Relaxed point defects in Bi14MoO24 (P1)

Each is one defect in a periodic cell, named by the atoms that it adds and removes. Nearby atoms may have rearranged, and its site needn't be the most stable one. Unless it was free, the lattice is the bulk crystal's, which may come from another functional.

Ge in place of one Bi atom (Bi27GeMo2O48, charge +1), loosely relaxed in HSE06:
78
Lattice="-4.4183 4.3373 8.6306 4.3179 -4.4639 8.6253 8.7987 8.7839 -0.0064" pbc="T T T"
O 7.69 7.545 1.278
O 4.791 6.038 1.529
O 0.378 1.583 1.668
O 2.999 3.204 1.737
Bi 6.03 8.032 2.822
Bi 4.308 4.382 2.889
Bi 2.38 1.189 2.97
O 2.625 5.408 3.727
O 6.899 9.832 3.664
O 7.08 5.295 3.772
O 1.498 -0.593 4.354
O 4.227 -0.142 4.392
O 0.97 2.104 4.361
O 4.261 8.536 4.376
O 3.579 2.514 4.469
Mo 7.012 5.393 5.517
Bi 3.062 -1.53 5.617
O -0.499 4.542 5.56
Bi 5.013 1.4 5.694
Bi 3.128 7.073 5.743
Bi 0.047 0.382 5.761
Bi 2.024 3.428 5.811
Bi 4.994 10.157 5.76
O 5.368 5.034 5.993
O 7.435 7.027 6.03
O 8.141 4.235 6.206
O 1.498 -0.68 7.036
O 3.926 8.691 7.037
O 4.128 -0.127 7.063
O 0.979 1.97 7.083
O 3.628 2.495 7.152
O 1.188 7.339 7.196
O 7.005 9.641 7.729
O 11.282 5.243 7.801
O 2.915 5.439 7.836
O 7.11 0.784 7.93
Bi 2.612 0.875 8.392
Bi -0.943 2.656 8.515
Bi 4.278 -4.41 8.591
Bi 9.588 6.213 8.624
Ge 1.563 6.303 8.633
Bi 6.05 7.929 8.631
Bi 6 -0.872 8.667
Bi 4.533 4.275 8.69
Bi 2.808 9.848 8.697
Bi 7.944 2.604 8.778
O 0.602 5.011 9.39
O 4.829 9.173 9.817
O 1.886 -1.352 9.915
O 4.718 0.312 9.893
O 0.221 1.663 9.94
O 2.064 7.445 9.877
O -2.522 3.139 9.969
O 3.314 3.182 10.007
O 9.166 4.568 10.036
O 7.563 7.588 10.082
O 6.284 3.014 10.168
O 4.857 5.912 10.166
Bi 1.508 3.77 11.081
Bi -0.142 0.069 11.367
Bi 5.134 1.771 11.416
Bi 5.242 10.748 11.359
Bi 3.389 -1.72 11.471
Bi 3.603 6.988 11.492
Bi 6.816 5.214 11.839
O 2.463 5.344 12.197
O 6.961 9.79 12.239
O 2.201 1.506 12.297
O 5.211 6.24 13.075
O 7.833 6.708 13.167
O 5.9 3.677 13.254
Mo 2.415 1.101 14.009
O 0.986 0.259 14.549
Bi 6.288 7.604 14.494
Bi 4.354 4.514 14.634
O 2.599 2.612 14.892
O 5.456 6.023 15.786
O 8.024 6.867 15.883

Ge in place of one Bi atom (Bi27GeMo2O48, atomic moments summing to 0.7 μB), relaxed in HSE06:
78
Lattice="-4.4183 4.3373 8.6306 4.3179 -4.4639 8.6253 8.7987 8.7839 -0.0064" pbc="T T T"
O 7.641 7.518 1.268
O 4.777 6.052 1.485
O 0.385 1.568 1.616
O 3.013 3.186 1.718
Bi 6.013 8.021 2.782
Bi 4.31 4.386 2.856
Bi 2.442 1.137 2.999
O 6.911 9.816 3.627
O 2.622 5.399 3.689
O 7.039 5.354 3.783
O 1.472 -0.602 4.37
O 4.164 -0.119 4.377
O 1.013 2.083 4.385
O 3.636 2.52 4.433
O 4.216 8.622 4.372
Mo 6.979 5.446 5.53
Bi 3.027 -1.517 5.65
Bi 5.04 1.4 5.667
Bi 3.066 7.175 5.746
Bi 5.008 10.228 5.7
Bi 0.061 0.443 5.78
Bi 2.059 3.457 5.807
O -0.3 4.513 5.756
O 5.357 5.017 6.019
O 7.341 7.093 6.046
O 8.157 4.335 6.21
O 1.497 -0.661 7.042
O 4.135 -0.134 7.043
O 4.046 8.713 7.026
O 1.02 2.008 7.11
O 3.666 2.489 7.15
O 1.389 7.747 7.154
O 11.33 5.318 7.793
O 7.048 9.707 7.761
O 7.138 0.759 7.898
O 2.667 5.362 7.87
Bi 2.663 0.919 8.413
Bi -0.871 2.736 8.6
Bi 13.068 4.34 8.606
Bi 9.593 6.233 8.615
Bi 6.069 8.007 8.58
Bi 2.738 9.778 8.574
Bi 6.034 -0.895 8.651
Bi 7.936 2.628 8.724
Bi 4.405 4.323 8.679
Ge 1.257 6.196 8.685
O 0.578 4.74 9.731
O 4.748 0.297 9.845
O 4.802 9.168 9.804
O 1.947 7.328 9.906
O 1.864 -1.354 9.951
O 0.251 1.686 10.02
O -2.516 3.143 10.009
O 3.298 3.107 9.994
O 9.177 4.548 9.969
O 7.583 7.593 10.042
O 6.264 3.036 10.103
O 4.772 5.863 10.229
Bi 1.568 3.626 11.263
Bi 5.212 10.719 11.34
Bi 3.416 -1.742 11.432
Bi -0.156 0.029 11.388
Bi 5.163 1.793 11.38
Bi 3.492 6.992 11.462
Bi 6.763 5.269 11.774
O 6.916 9.744 12.233
O 2.329 1.078 12.334
O 2.417 5.359 12.272
O 5.25 6.308 13.049
O 5.857 3.686 13.104
O 7.867 6.804 13.097
Mo 2.552 0.953 14.07
Bi 6.296 7.668 14.439
Bi 4.366 4.566 14.608
O 1.175 0.104 14.726
O 2.646 2.586 14.725
O 5.406 6.152 15.774
O 7.975 6.852 15.819

Ge in place of one Bi atom (Bi27GeMo2O48, charge -1), relaxed in HSE06:
78
Lattice="-4.4183 4.3373 8.6306 4.3179 -4.4639 8.6253 8.7987 8.7839 -0.0064" pbc="T T T"
O 7.657 7.588 1.348
O 4.761 6.015 1.386
O 0.415 1.587 1.535
O 2.948 3.225 1.774
Bi 6.059 8.019 2.749
Bi 4.304 4.418 2.836
Bi 2.516 1.119 3.055
O 6.935 9.807 3.6
O 2.675 5.479 3.703
O 6.943 5.344 3.752
O 1.482 -0.606 4.399
O 4.168 -0.121 4.407
O 1.027 2.065 4.395
O 3.647 2.522 4.456
Mo 6.978 5.481 5.497
Bi 3.02 -1.535 5.675
Bi 5.029 1.406 5.732
Bi 3.039 7.26 5.692
Bi 5.024 10.229 5.704
Bi 0.07 0.452 5.783
Bi 2.04 3.455 5.864
O -0.433 4.321 5.896
O 7.247 7.166 5.93
O 8.273 4.484 6.135
O 5.423 4.958 6.096
O 1.609 8.308 6.934
O 1.478 -0.685 7.066
O 4.126 -0.152 7.057
O 1.038 1.991 7.134
O 4.234 8.646 7.075
O 3.656 2.467 7.163
O 11.339 5.298 7.816
O 7.063 9.702 7.819
O 7.028 0.842 7.867
O 2.503 5.181 7.944
Bi 2.571 9.68 8.388
Bi 2.653 0.886 8.473
Bi 6.057 -0.882 8.647
Bi 9.585 6.235 8.624
Bi 6.065 7.986 8.587
Bi -0.829 2.715 8.677
Bi 7.908 2.658 8.675
Bi 4.317 4.318 8.686
Bi 13.086 4.342 8.653
Ge 0.966 5.993 8.738
O 4.733 0.256 9.827
O 1.89 -1.357 9.94
O 1.874 7.213 9.866
O 4.827 9.03 9.921
O 0.315 1.621 10.04
O 3.302 3.039 10.044
O -2.522 3.082 10.033
O 0.516 4.599 10
O 9.166 4.569 10
O 6.269 3.059 10.132
O 7.631 7.514 10.069
O 4.77 5.872 10.217
Bi 3.406 7.016 11.341
Bi 5.211 10.643 11.345
Bi 3.466 -1.741 11.408
Bi 5.176 1.823 11.391
Bi 1.626 3.53 11.415
Bi 8.667 8.738 11.425
Bi 6.784 5.313 11.688
O 6.94 9.725 12.247
O 2.392 0.816 12.331
O 2.527 5.302 12.297
O 5.747 3.654 12.944
O 8.416 4.226 13.045
O 7.956 6.876 13.03
O 5.359 6.33 13.081
Mo 2.582 0.94 14.069
O 2.903 2.626 14.443
Bi 4.36 4.764 14.378
Bi 6.366 7.765 14.429
O 1.07 0.439 14.788
O 7.933 6.78 15.729
O 5.308 6.394 15.818

W in place of one Bi atom (Bi27Mo2O48W, charge +3), loosely relaxed in r2SCAN:
78
Lattice="-4.4183 4.3373 8.6306 4.3179 -4.4639 8.6253 8.7987 8.7839 -0.0064" pbc="T T T"
Bi 8.671 8.721 0.07
O 0.467 1.675 1.398
O 7.293 7.533 1.381
O 3.269 3.193 1.538
O 4.814 6.334 1.671
W 5.96 8.081 2.68
Bi 4.327 4.442 2.877
Bi 2.597 0.957 3.051
O 7.012 9.372 3.345
O 2.528 5.328 3.698
O 6.765 6.383 3.695
O 4.759 8.112 4.159
O 4.217 -0.113 4.4
O 0.986 2 4.359
O 3.664 2.532 4.389
O 1.576 -0.666 4.454
O 7.944 4.369 5.419
Mo 6.843 5.724 5.384
Bi 5.078 1.464 5.708
Bi 2.02 3.439 5.743
Bi 3.082 7.073 5.674
Bi 3.143 -1.564 5.77
Bi 0.114 0.384 5.764
Bi 5.125 10.161 5.808
O 5.234 5.209 5.873
O -0.358 4.447 6.183
O 7.452 6.955 6.486
O 4.105 8.623 6.898
O 1.491 -0.756 7.134
O 4.154 -0.07 7.084
O 1.037 1.922 7.093
O 3.656 2.561 7.134
O 1.483 8.009 7.071
O 2.592 5.393 7.749
O 11.349 5.309 7.766
O 6.867 9.72 7.771
O 7.152 0.831 7.948
Bi 2.588 1.025 8.464
Bi 9.621 6.328 8.536
Bi 2.63 9.611 8.461
Bi 4.317 4.354 8.584
Bi 0.791 6.263 8.614
Bi 6.005 7.93 8.618
Bi 6.03 -0.897 8.682
Bi 7.94 2.649 8.721
Bi -0.902 2.665 8.709
O 3.196 3.112 9.894
O 1.895 7.51 9.902
O 4.707 9.085 9.865
O 1.832 -1.34 10.003
O 0.326 1.487 9.968
O 6.193 3.013 10.005
O 4.716 0.078 10.124
O 0.352 4.552 10.051
O 7.569 7.437 10.064
O -2.504 3.064 10.168
O 9.251 4.589 10.178
O 4.757 5.902 10.256
Bi 3.592 -1.637 11.296
Bi 5.146 1.873 11.417
Bi 1.599 3.55 11.423
Bi 8.729 8.665 11.37
Bi 3.451 7.083 11.476
Bi 5.245 10.558 11.455
Bi 6.672 5.368 11.553
O 2.43 5.366 12.261
O 6.941 9.556 12.296
O 2.383 0.698 12.507
O 5.279 6.394 12.93
O 5.956 3.74 12.997
O 7.92 6.54 13.103
Mo 2.569 0.932 14.258
Bi 6.447 7.678 14.345
Bi 4.407 4.713 14.443
O 2.844 2.655 14.581
O 1.098 0.41 15.1
O 5.392 6.276 15.726
O 8.099 6.78 15.79

W in place of one Bi atom (Bi27Mo2O48W, charge +1), loosely relaxed in r2SCAN:
78
Lattice="-4.4183 4.3373 8.6306 4.3179 -4.4639 8.6253 8.7987 8.7839 -0.0064" pbc="T T T"
O 7.69 7.532 1.259
O 4.685 6.186 1.513
O 0.417 1.609 1.696
Bi 4.043 4.432 2.681
Bi 6.003 7.949 2.825
Bi 2.406 0.888 3.156
O 2.46 5.537 3.677
O 6.857 9.8 3.68
O 7.049 5.257 3.867
O 4.18 -0.164 4.347
O 4.272 8.553 4.338
O 1.493 -0.657 4.443
O 0.904 1.95 4.48
O 3.516 2.476 4.466
Mo 7.126 5.322 5.622
Bi 4.997 1.471 5.734
Bi 3.033 7.209 5.667
Bi 5.095 10.122 5.712
Bi 3.096 -1.587 5.792
Bi 1.934 3.4 5.827
Bi 0.004 0.374 5.895
O -0.491 4.402 5.85
O 6.851 6.999 6.133
O 8.747 4.806 6.16
O 5.932 4.217 6.317
O 3.987 8.705 7.016
O 1.464 -0.752 7.115
O 4.087 -0.086 7.053
O 1.26 7.623 7.14
O 0.939 1.948 7.176
O 3.608 2.524 7.21
O 2.329 5.285 7.79
O 11.398 5.363 7.83
O 7.206 0.823 7.872
O 7.077 9.635 7.87
O -0.757 6.227 8.186
Bi 2.669 0.877 8.52
Bi 7.958 2.76 8.644
W 0.979 6.21 8.628
Bi 9.606 6.237 8.645
Bi 2.807 9.968 8.587
Bi 4.38 -4.361 8.659
Bi -0.896 2.68 8.681
Bi 4.406 4.267 8.661
Bi 5.998 7.918 8.667
Bi 6.246 -0.822 8.941
O 1.561 7.406 9.845
O 6.076 3.128 9.883
O 0.657 4.811 9.893
O 4.765 9.16 9.872
O 1.843 -1.311 10.015
O 4.681 0.383 9.958
O 3.224 3.104 9.969
O 9.165 4.524 10.015
O 0.274 1.693 10.119
O 4.727 5.969 10.133
O -2.48 3.136 10.197
O 7.511 7.478 10.17
Bi -0.125 -0.02 11.44
Bi 5.012 1.959 11.372
Bi 1.601 3.604 11.44
Bi 3.408 -1.738 11.536
Bi 3.547 7.027 11.532
Bi 5.201 10.651 11.467
Bi 6.844 5.423 11.716
O 2.27 0.873 12.332
O 6.906 9.653 12.347
O 2.544 5.338 12.358
O 5.284 6.628 12.87
O 7.97 6.749 13.113
O 5.918 3.906 13.175
Mo 2.526 1.07 14.078
O 2.85 2.823 14.198
Bi 6.435 7.819 14.444
Bi 4.327 4.633 14.635
O 0.987 0.648 14.825
O 5.473 6.305 15.768
O 8.164 6.896 15.869

W in place of one Bi atom (Bi27Mo2O48W, charge -1), loosely relaxed in r2SCAN:
78
Lattice="-4.4183 4.3373 8.6306 4.3179 -4.4639 8.6253 8.7987 8.7839 -0.0064" pbc="T T T"
Bi 8.735 8.711 0.083
O 0.44 1.636 1.474
O 3.115 3.029 1.474
O 7.716 7.774 1.76
Bi 4.308 4.629 2.516
W 6.129 8.074 2.941
Bi 2.531 1.049 2.972
O 6.117 6.16 3.142
O 2.614 5.499 3.544
O 6.783 9.715 3.58
O 4.631 8.121 4.089
O 0.956 2.083 4.243
O 1.523 -0.571 4.407
O 3.617 2.303 4.458
O 7.457 7.464 4.648
O 7.761 4.448 4.831
Mo 6.792 5.831 5.298
Bi 3.21 7.073 5.485
Bi 3.075 -1.696 5.585
Bi 0.019 0.415 5.643
O 5.062 5.408 5.554
Bi 5.07 1.253 5.746
Bi 2.196 3.396 5.773
Bi 5.431 10.548 5.831
O -0.837 4.844 6.753
O 3.933 -0.154 6.995
O 1.107 1.959 7.02
O 7.315 6.148 6.96
O 1.365 7.971 7.002
O 3.79 2.574 7.093
O 1.19 -0.797 7.21
O 4.07 8.218 7.234
O 2.535 5.122 7.707
O 6.865 9.673 7.733
O 6.857 0.71 7.793
O 11.306 5.237 7.808
Bi 2.626 9.326 8.345
Bi 2.359 0.78 8.465
Bi 4.402 4.266 8.539
Bi 0.815 6.139 8.505
Bi -0.947 2.645 8.61
Bi 9.582 6.229 8.577
Bi 5.944 7.895 8.595
Bi 5.876 -1.03 8.67
Bi 7.94 2.285 8.804
O 2 7.436 9.737
O 0.337 1.389 9.823
O 1.867 -1.287 9.893
O 6.161 2.966 9.876
O 3.334 3.099 9.933
O 4.69 9.02 9.943
O -2.623 3.038 10.007
O 0.351 4.495 9.984
O 4.696 0.066 10.101
O 9.492 4.173 10.147
O 4.896 5.913 10.196
O 7.526 7.455 10.236
Bi 5.08 1.903 11.341
Bi 3.51 -1.663 11.398
Bi 1.6 3.508 11.36
Bi 3.489 7.051 11.384
Bi 5.123 10.632 11.398
Bi 6.813 5.515 11.531
Bi 8.702 8.725 11.454
O 2.492 5.283 12.154
O 7.036 9.859 12.242
O 2.732 0.6 12.529
O 5.958 3.811 12.905
O 5.374 6.481 12.854
O -0.132 3.982 12.961
O 8.021 6.847 13.028
Mo 2.365 1.081 14.198
O 2.718 2.813 14.221
Bi 4.445 4.715 14.261
Bi 6.524 7.675 14.435
O 0.613 0.971 14.538
O 5.434 6.185 15.597
O 8.065 6.76 15.834

W in place of one Bi atom (Bi27Mo2O48W, atomic moments summing to 0.9 μB), loosely relaxed in r2SCAN:
78
Lattice="-4.4183 4.3373 8.6306 4.3179 -4.4639 8.6253 8.7987 8.7839 -0.0064" pbc="T T T"
Bi 0.05 0.079 0.048
O 7.685 7.514 1.278
O 4.687 6.176 1.516
O 0.421 1.612 1.683
Bi 4.048 4.395 2.657
Bi 5.985 7.961 2.835
Bi 2.427 0.885 3.15
O 2.455 5.477 3.678
O 6.881 9.798 3.688
O 7.016 5.338 3.832
O 4.254 8.577 4.326
O 1.48 -0.652 4.444
O 4.148 -0.163 4.375
O 0.922 1.957 4.48
O 3.546 2.482 4.452
Mo 7.1 5.36 5.589
Bi 5.007 1.458 5.733
Bi 3.007 7.206 5.689
Bi 5.079 10.124 5.715
Bi 3.081 -1.589 5.801
Bi 1.954 3.411 5.823
O -0.447 4.39 5.848
Bi 0.01 0.405 5.901
O 8.733 4.87 6.109
O 6.797 7.024 6.125
O 5.92 4.227 6.252
O 3.979 8.703 7.021
O 1.461 -0.738 7.121
O 4.094 -0.102 7.067
O 1.26 7.664 7.111
O 0.952 1.97 7.183
O 3.617 2.512 7.201
O 2.382 5.294 7.788
O 11.398 5.362 7.844
O 7.201 0.812 7.876
O 7.078 9.656 7.866
O -0.802 6.15 8.116
Bi 2.682 0.886 8.528
Bi 4.34 4.31 8.648
W 0.933 6.224 8.615
Bi 2.779 9.96 8.599
Bi -0.863 2.716 8.695
Bi 7.929 2.749 8.665
Bi 9.607 6.238 8.653
Bi 6.002 7.941 8.656
Bi 6.267 -0.859 8.927
O 6.099 3.122 9.916
O 0.599 4.709 9.886
O 1.637 7.376 9.865
O 4.761 9.172 9.863
O 1.84 -1.316 10.029
O 4.694 0.355 9.952
O 3.241 3.083 9.983
O 9.154 4.529 10.01
O 0.286 1.655 10.103
O 4.686 5.975 10.137
O -2.462 3.144 10.208
O 7.519 7.483 10.152
Bi -0.115 -0.034 11.439
Bi 5.025 1.946 11.356
Bi 1.58 3.591 11.414
Bi 3.424 -1.741 11.533
Bi 3.479 7.043 11.498
Bi 5.206 10.657 11.461
Bi 6.802 5.425 11.713
O 2.499 5.346 12.332
O 6.917 9.66 12.332
O 2.259 0.827 12.399
O 5.269 6.633 12.872
O 7.95 6.753 13.114
O 5.897 3.901 13.158
Mo 2.559 1.071 14.127
O 2.883 2.827 14.177
Bi 6.411 7.825 14.426
Bi 4.314 4.656 14.619
O 1.03 0.665 14.904
O 5.457 6.331 15.777
O 8.143 6.892 15.864

W in place of one Bi atom (Bi27Mo2O48W, charge +2, atomic moments summing to 0.7 μB), loosely relaxed in r2SCAN:
78
Lattice="-4.4183 4.3373 8.6306 4.3179 -4.4639 8.6253 8.7987 8.7839 -0.0064" pbc="T T T"
O 7.668 7.527 1.254
O 4.726 6.201 1.525
O 0.413 1.602 1.671
Bi 4.043 4.379 2.629
Bi 6.029 7.989 2.839
Bi 2.377 0.875 3.076
O 2.561 5.482 3.695
O 6.925 9.823 3.701
O 6.183 5.036 3.914
O 1.452 -0.667 4.371
O 4.074 -0.063 4.441
O 3.667 2.648 4.364
O 4.272 8.601 4.351
O 1.013 1.985 4.458
Mo 6.933 5.374 5.493
O 7.492 7.053 5.51
Bi 5.026 1.484 5.654
O 8.279 4.239 5.745
Bi 3.082 7.18 5.723
Bi 3.09 -1.565 5.791
Bi 0.017 0.431 5.824
Bi 2.006 3.452 5.802
O -0.358 4.582 5.796
Bi 5.073 10.203 5.754
O 5.728 5.187 6.769
O 4.01 8.726 7.024
O 1.547 -0.637 7.061
O 3.608 2.448 7.115
O 1.304 7.587 7.147
O 4.261 -0.17 7.151
O 0.93 2.055 7.212
O 7.174 0.845 7.841
O 2.413 5.289 7.785
O 11.377 5.391 7.82
O 7.056 9.656 7.824
O -0.716 6.327 8.337
Bi 2.647 0.914 8.491
Bi 4.339 -4.38 8.636
Bi -0.882 2.685 8.635
Bi 2.792 9.952 8.599
Bi 6.042 -0.806 8.656
Bi 7.94 2.734 8.683
Bi 4.361 4.291 8.749
W 1.035 6.214 8.655
Bi 9.599 6.264 8.681
Bi 6.007 7.925 8.659
O 0.721 4.729 9.809
O 4.705 0.358 9.939
O 1.639 7.349 9.904
O 4.797 9.166 9.852
O 1.843 -1.292 10.022
O 6.14 3.119 9.988
O 9.172 4.603 10.05
O 0.263 1.7 10.111
O 3.225 3.023 10.067
O 4.659 6.032 10.068
O 7.555 7.506 10.126
O -2.491 3.158 10.241
Bi 5.076 1.893 11.403
Bi 1.589 3.537 11.401
Bi 8.656 8.773 11.445
Bi 3.438 -1.713 11.514
Bi 5.187 10.668 11.482
Bi 3.57 7.009 11.6
Bi 6.915 5.302 11.756
O 2.276 1.006 12.311
O 2.536 5.306 12.329
O 6.88 9.658 12.36
O 5.274 6.441 12.904
O 7.912 6.766 13.127
O 5.933 3.799 13.169
Mo 2.519 1.083 14.073
O 2.623 2.836 14.403
Bi 6.317 7.754 14.396
Bi 4.34 4.593 14.617
O 1.063 0.398 14.792
O 5.444 6.222 15.765
O 8.082 6.91 15.858

W in place of one Bi atom (Bi27Mo2O48W, charge +4, atomic moments summing to 0.9 μB), loosely relaxed in r2SCAN:
78
Lattice="-4.4183 4.3373 8.6306 4.3179 -4.4639 8.6253 8.7987 8.7839 -0.0064" pbc="T T T"
O 3.252 3.611 1.093
O 7.664 7.464 1.234
O 4.763 6.294 1.629
O 0.67 1.254 1.707
Bi 6 8.044 2.491
Bi 4.195 4.465 2.759
Bi 2.705 0.568 2.944
O 2.25 5.073 3.624
O 6.94 5.308 3.777
O 3.258 2.33 4.431
O 1.611 -0.585 4.496
O 0.311 2.188 4.597
Mo 6.718 5.536 5.516
Bi 1.832 3.338 5.638
Bi 4.909 1.498 5.719
Bi 5.046 10.104 5.73
Bi 3.092 7.153 5.841
Bi 3.004 -1.655 5.904
O 5.03 5.131 5.916
O 6.947 7.275 5.866
Bi -0.007 0.177 5.953
O 7.806 4.495 6.437
O -0.803 4.351 6.832
O 9.801 7.289 6.924
O 3.723 0.132 6.986
O 1.56 8.098 7.141
O 1.373 1.565 7.154
O 4.314 8.498 7.177
O 3.636 2.591 7.282
O 6.755 0.946 7.375
O 7.255 9.571 7.841
O 2.649 5.467 7.855
O 11.634 5.54 8.001
Bi 5.858 -0.622 8.414
Bi 4.365 4.398 8.522
Bi 2.637 9.649 8.502
W 2.747 1.314 8.631
Bi 7.927 2.785 8.615
Bi 6.189 7.892 8.637
Bi -0.565 2.582 8.706
Bi -4.324 4.318 8.677
Bi 0.826 6.279 8.697
Bi 9.961 6.514 9.034
O 2.529 -0.457 9.206
O 4.635 0.884 9.398
O 9.128 4.469 9.56
O 1.141 1.577 9.665
O 3.198 2.933 9.702
O 4.959 8.979 9.97
O 0.434 4.526 10.146
O 1.813 7.454 10.14
O 7.995 7.539 10.064
O 6.342 3.226 10.317
O 4.719 5.768 10.312
O -2.007 2.814 10.383
O 10.844 6.018 11.095
Bi 3.857 -1.634 11.304
Bi 5.268 10.518 11.438
Bi 5.082 1.964 11.451
Bi 3.497 7.023 11.494
Bi 1.65 3.54 11.593
Bi 6.688 5.11 11.662
Bi 8.662 8.625 11.792
O 2.609 5.265 12.403
O 6.813 9.449 12.498
O 2.732 0.324 12.684
O 5.714 3.589 12.987
O -0.048 4.025 12.984
O 8.367 4.224 13.084
O 8.101 7.034 13.095
O 5.4 6.295 13.199
Mo 2.495 0.843 14.357
O 2.928 2.554 14.527
Bi 4.32 4.715 14.476
Bi 6.368 7.711 14.492
O 0.779 0.64 14.736
O 7.923 6.601 15.668
O 5.269 6.311 15.988

W in place of one Bi atom (Bi27Mo2O48W, charge +3), loosely relaxed in HSE06:
78
Lattice="-4.4183 4.3373 8.6306 4.3179 -4.4639 8.6253 8.7987 8.7839 -0.0064" pbc="T T T"
O 0.439 1.666 1.393
O 7.277 7.539 1.403
O 3.268 3.233 1.538
O 4.792 6.321 1.684
W 5.955 8.093 2.686
Bi 4.322 4.459 2.875
Bi 2.595 0.954 3.086
O 6.98 9.385 3.356
O 2.531 5.343 3.677
O 6.756 6.41 3.727
O 4.736 8.1 4.145
O 4.208 -0.105 4.402
O 0.996 1.985 4.364
O 3.649 2.521 4.402
O 1.594 -0.652 4.464
O 7.95 4.406 5.428
Mo 6.858 5.749 5.4
Bi 5.058 1.46 5.704
Bi 2.009 3.417 5.745
Bi 3.087 7.091 5.654
Bi 3.149 -1.546 5.764
Bi 0.127 0.375 5.754
Bi 5.101 10.185 5.804
O 5.271 5.249 5.921
O -0.348 4.456 6.207
O 7.477 6.976 6.486
O 4.094 8.639 6.867
O 1.498 -0.77 7.122
O 4.135 -0.058 7.067
O 1.052 1.896 7.072
O 3.65 2.557 7.124
O 1.499 8.008 7.058
O 11.344 5.296 7.769
O 2.586 5.37 7.76
O 6.858 9.738 7.781
O 7.139 0.841 7.964
Bi 2.593 1.03 8.431
Bi 2.634 9.599 8.418
Bi 9.64 6.32 8.529
Bi 4.291 4.358 8.588
Bi 0.819 6.244 8.62
Bi 6.021 7.949 8.607
Bi 6.054 -0.885 8.685
Bi 7.932 2.639 8.744
Bi -0.916 2.661 8.717
Bi 12.957 4.261 8.711
O 3.185 3.106 9.884
O 1.915 7.492 9.892
O 4.732 9.089 9.859
O 1.851 -1.348 9.978
O 0.304 1.485 9.963
O 6.196 2.993 10.005
O 0.378 4.563 10.045
O 7.567 7.475 10.044
O 4.734 0.076 10.122
O -2.49 3.044 10.171
O 9.25 4.582 10.183
O 4.741 5.881 10.262
Bi 3.575 -1.644 11.276
Bi 5.147 1.856 11.402
Bi 1.613 3.562 11.401
Bi 8.718 8.682 11.354
Bi 5.25 10.539 11.434
Bi 3.436 7.058 11.458
Bi 6.645 5.37 11.564
O 2.439 5.354 12.245
O 6.945 9.556 12.262
O 2.388 0.691 12.566
O 5.27 6.384 12.93
O 5.967 3.753 12.999
O 7.893 6.528 13.115
Mo 2.586 0.928 14.295
Bi 6.427 7.656 14.342
Bi 4.421 4.692 14.44
O 2.864 2.636 14.611
O 1.144 0.41 15.153
O 5.406 6.247 15.705
O 8.083 6.781 15.782

W in place of one Bi atom (Bi27Mo2O48W, charge +2, atomic moments summing to 0.9 μB), loosely relaxed in HSE06:
78
Lattice="-4.4183 4.3373 8.6306 4.3179 -4.4639 8.6253 8.7987 8.7839 -0.0064" pbc="T T T"
O 0.4 1.616 1.437
O 7.312 7.588 1.455
O 3.259 3.227 1.567
O 4.789 6.423 1.741
W 5.916 8.045 2.602
Bi 4.303 4.415 2.911
Bi 2.559 0.934 3.092
O 6.888 9.519 3.418
O 2.561 5.376 3.663
O 6.78 6.586 3.863
O 4.631 8.296 4.219
O 1.577 -0.706 4.449
O 4.17 -0.079 4.417
O 1.023 1.922 4.427
O 3.679 2.572 4.382
O 7.777 4.295 5.322
Mo 6.853 5.755 5.44
Bi 3.145 7.131 5.539
Bi 5.114 10.102 5.595
Bi 5.059 1.462 5.694
Bi 3.147 -1.56 5.765
Bi 0.122 0.338 5.807
Bi 1.993 3.403 5.806
O 5.226 5.396 5.972
O -0.379 4.452 6.218
O 7.622 6.839 6.588
O 4.133 8.637 6.859
O 1.525 8.042 7.045
O 1.559 -0.746 7.121
O 4.184 -0.097 7.068
O 1.035 1.897 7.122
O 3.642 2.51 7.109
O 2.533 5.246 7.795
O 11.346 5.27 7.796
O 7.013 9.675 7.769
O 7.184 0.84 7.984
Bi 2.679 9.582 8.309
Bi 2.635 0.927 8.451
Bi 4.293 4.343 8.602
Bi 0.827 6.235 8.613
Bi 9.611 6.279 8.582
Bi 6.062 7.96 8.576
Bi 6.058 -0.854 8.693
Bi -0.876 2.646 8.703
Bi 7.929 2.672 8.745
Bi 12.996 4.257 8.672
O 4.795 9.099 9.835
O 3.232 3.098 9.944
O 1.944 7.459 9.88
O 1.873 -1.338 9.961
O 4.761 0.219 9.971
O 0.34 1.529 10.008
O 6.215 3.047 10.037
O 0.395 4.569 10.039
O 7.622 7.48 9.992
O -2.462 3.043 10.176
O 9.157 4.634 10.158
O 4.74 5.858 10.245
Bi 3.428 -1.886 11.393
Bi 5.127 1.827 11.353
Bi 1.62 3.557 11.395
Bi 3.452 7.055 11.45
Bi 8.723 8.682 11.353
Bi 5.264 10.544 11.425
Bi 6.654 5.339 11.542
O 2.438 5.364 12.244
O 6.956 9.56 12.251
O 2.304 0.679 12.611
O 5.288 6.376 12.932
O 5.953 3.772 12.98
O 7.916 6.596 13.034
Mo 2.567 0.95 14.317
Bi 6.459 7.661 14.342
Bi 4.432 4.713 14.434
O 2.893 2.658 14.569
O 1.128 0.517 15.23
O 5.394 6.274 15.706
O 8.051 6.773 15.701
